Relaxed structures from a DFT study of these cases:
- solid Sc(C5HMe4)2(BH4) (C5HMe4 has SMILES Cc1c(C)c(C)[cH-]c1C); molecular crystal, 4 formula units per primitive cell
- gaseous Sc(C5HMe4)2(BH4) (C5HMe4 has SMILES Cc1c(C)c(C)[cH-]c1C); 4 formula units per primitive cell

They can include metastable forms, forms that only their symmetry keeps from distorting, and reference structures, such as a clean host or a free molecule. Many lattices were held, and may come from another functional.

The crystal (ScBC18H30), relaxed in rev-vdW-DF2 with the lattice free:
{"group": "P2_1/c", "cell": {"a": 12.493, "b": 11.112, "c": 15.595, "beta": 128.45}, "sites": [["B", "4e", 0.2129, 0.6177, 0.9108], ["C", "4e", 0.0065, 0.6401, 0.6175], ["C", "4e", 0.0074, 0.6696, 0.0191], ["C", "4e", 0.0483, 0.0791, 0.1943], ["C", "4e", 0.0619, 0.7122, 0.5776], ["C", "4e", 0.0799, 0.5287, 0.656], ["C", "4e", 0.1122, 0.1741, 0.8857], ["C", "4e", 0.1691, 0.6448, 0.592], ["C", "4e", 0.1813, 0.5324, 0.6407], ["C", "4e", 0.2475, 0.0045, 0.7483], ["C", "4e", 0.2793, 0.067, 0.1679], ["C", "4e", 0.3373, 0.6038, 0.3042], ["C", "4e", 0.3653, 0.5928, 0.484], ["C", "4e", 0.39, 0.6481, 0.41], ["C", "4e", 0.3943, 0.675, 0.2659], ["C", "4e", 0.4358, 0.1442, 0.6604], ["C", "4e", 0.4361, 0.1859, 0.4581], ["C", "4e", 0.4788, 0.7469, 0.4357], ["C", "4e", 0.4803, 0.7355, 0.8456], ["H", "4e", 0.0012, 0.054, 0.2323], ["H", "4e", 0.0229, 0.6397, 0.3753], ["H", "4e", 0.0268, 0.11, 0.4456], ["H", "4e", 0.0819, 0.1844, 0.5676], ["H", "4e", 0.0839, 0.6213, 0.0185], ["H", "4e", 0.0973, 0.1439, 0.8116], ["H", "4e", 0.1251, 0.5479, 0.8907], ["H", "4e", 0.1273, 0.2277, 0.392], ["H", "4e", 0.141, 0.1313, 0.2552], ["H", "4e", 0.1503, 0.5018, 0.2357], ["H", "4e", 0.1564, 0.7084, 0.8496], ["H", "4e", 0.2084, 0.1337, 0.957], ["H", "4e", 0.2221, 0.018, 0.6677], ["H", "4e", 0.2233, 0.148, 0.119], ["H", "4e", 0.2302, 0.6749, 0.5682], ["H", "4e", 0.2567, 0.5712, 0.4402], ["H", "4e", 0.283, 0.5678, 0.8879], ["H", "4e", 0.2891, 0.6504, 0.0058], ["H", "4e", 0.2996, 0.0866, 0.7975], ["H", "4e", 0.327, 0.1707, 0.6078], ["H", "4e", 0.3411, 0.2359, 0.3963], ["H", "4e", 0.3427, 0.0946, 0.2546], ["H", "4e", 0.3492, 0.0407, 0.1506], ["H", "4e", 0.3745, 0.6627, 0.1877], ["H", "4e", 0.3974, 0.654, 0.5516], ["H", "4e", 0.4051, 0.097, 0.4671], ["H", "4e", 0.4234, 0.508, 0.5204], ["H", "4e", 0.439, 0.054, 0.6324], ["H", "4e", 0.4707, 0.1352, 0.7447], ["H", "4e", 0.4913, 0.1724, 0.4249], ["Sc", "4e", 0.2456, 0.6913, 0.7743]]}

A free molecule (1 B, 18 C, 30 H and 1 Sc atoms), relaxed in rev-vdW-DF2:
50
pbc="F F F"
H -1.824 -3.057 0.369
H -3.52 -2.568 0.496
H -2.651 -2.341 -1.035
H -1.012 3.37 0.366
H -2.73 3.375 0.783
H -2.228 2.976 -0.874
H 0.922 -3.384 -0.459
H 1.413 -3.586 -2.145
H -0.307 -3.382 -1.748
H -1.259 1.715 -3.008
H -0.02 2.761 -2.276
H 0.257 2.045 -3.871
H -0.561 -1.132 3.564
H -1.13 -2.496 2.577
H -2.284 -1.579 3.563
H -0.482 1.162 3.71
H -0.634 2.634 2.739
H -2.059 1.979 3.576
H 3.135 -2.234 -0.152
H 3.861 -0.621 -0.214
H 3.926 -1.68 -1.645
H 3.38 1.754 -2.429
H 2.214 2.669 -1.456
H 3.371 1.582 -0.658
H -2.706 0.365 -1.26
H -1.065 -0.968 -2.64
H 1.533 0.448 3.045
H 3.005 0.278 1.648
H 1.31 -0.8 1.478
H 1.278 1.214 1.198
C -2.547 -2.285 0.059
C -1.967 2.847 0.186
C 0.708 -3.049 -1.488
C -0.175 1.849 -2.874
C -1.385 -1.484 2.927
C -1.144 1.701 3.021
C 3.294 -1.357 -0.798
C 2.726 1.698 -1.54
C -2.318 0.296 -0.244
C -0.09 -0.681 -2.247
C -2.145 -0.907 0.498
C -1.909 1.394 0.558
C 0.85 -1.564 -1.653
C 0.451 0.636 -2.251
C -1.636 -0.546 1.784
C -1.498 0.876 1.823
C 2.002 -0.795 -1.302
C 1.752 0.565 -1.664
B 1.817 0.291 1.879
Sc 0.08 0.013 0.082

A free molecule (1 B, 18 C, 30 H and 1 Sc atoms), relaxed in rev-vdW-DF2:
50
pbc="F F F"
H -0.89 -3.232 1.127
H -2.597 -3.193 1.586
H -2.146 -3.153 -0.133
H -3.585 2.521 0.031
H -2.746 1.985 -1.44
H -1.909 3.014 -0.253
H -0.034 -3.169 -1.657
H 0.185 -2.794 -3.372
H -1.312 -2.311 -2.549
H -0.419 2.948 -2.388
H 0.848 3.229 -1.168
H 1.285 3.087 -2.875
H -0.367 -0.327 3.895
H -0.472 -1.979 3.269
H -1.911 -1.212 3.978
H -0.511 1.874 3.247
H -1.148 2.97 2.003
H -2.247 2.261 3.2
H 3.381 -1.644 -0.426
H 3.341 -2.174 -2.124
H 2.221 -2.884 -0.948
H 3.84 1.367 -2.083
H 3.09 2.188 -0.696
H 3.851 0.606 -0.472
H -2.718 -0.703 -1.067
H -1.158 0.392 -2.743
H 1.626 0.234 3.024
H 3.056 0.141 1.577
H 1.345 -0.907 1.386
H 1.327 1.121 1.24
C -1.866 -2.788 0.865
C -2.614 2.174 -0.364
C -0.223 -2.402 -2.424
C 0.609 2.687 -2.1
C -1.017 -1.027 3.355
C -1.361 2.053 2.574
C 2.713 -1.945 -1.245
C 3.246 1.205 -1.164
C -2.31 -0.403 -0.102
C -0.166 0.205 -2.332
C -1.847 -1.288 0.908
C -2.158 0.938 0.354
C 0.398 -1.079 -2.083
C 0.775 1.202 -1.962
C -1.423 -0.493 2.017
C -1.608 0.881 1.672
C 1.715 -0.873 -1.566
C 1.95 0.535 -1.499
B 1.875 0.15 1.843
Sc 0.084 0.007 0.083

A free molecule (1 B, 18 C, 30 H and 1 Sc atoms), relaxed in rev-vdW-DF2:
50
pbc="F F F"
H -0.045 -3.237 -1.433
H -0.378 -3.059 -3.16
H 1.214 -2.597 -2.519
H -0.559 3.22 -1.456
H -0.577 2.937 -3.203
H 0.933 2.729 -2.292
H 2.524 -2.522 -0.244
H 4.032 -1.713 0.208
H 3.21 -1.266 -1.301
H 1.426 3.536 0.192
H 0.098 3.27 1.348
H 1.739 3.557 1.941
H -3.578 -1.388 -0.811
H -2.48 -2.747 -1.093
H -3.309 -1.983 -2.469
H -3.629 0.898 -0.604
H -2.734 2.397 -0.93
H -3.585 1.573 -2.249
H 1.633 -2.784 1.952
H 0.677 -1.932 3.183
H 2.454 -1.928 3.269
H 1.319 1.312 4.179
H -0.183 1.83 3.385
H -0.003 0.149 3.91
H 1.392 0.078 -2.662
H 2.573 1.324 -0.807
H -3.033 -0.966 1.325
H -1.699 -0.853 2.858
H -1.109 -1.496 1.041
H -1.605 0.455 1.327
C 0.136 -2.586 -2.306
C -0.155 2.572 -2.25
C 3.041 -1.549 -0.252
C 1.161 3.056 1.145
C -2.819 -1.782 -1.499
C -2.986 1.405 -1.337
C 1.594 -1.88 2.579
C 0.533 0.999 3.469
C 0.359 0.016 -2.322
C 2.172 0.884 0.105
C -0.362 -1.186 -2.091
C -0.489 1.125 -2.04
C 2.282 -0.484 0.484
C 1.459 1.585 1.114
C -1.682 -0.826 -1.684
C -1.759 0.6 -1.643
C 1.641 -0.629 1.754
C 1.14 0.651 2.146
B -1.898 -0.729 1.671
Sc -0.084 -0.035 0.073
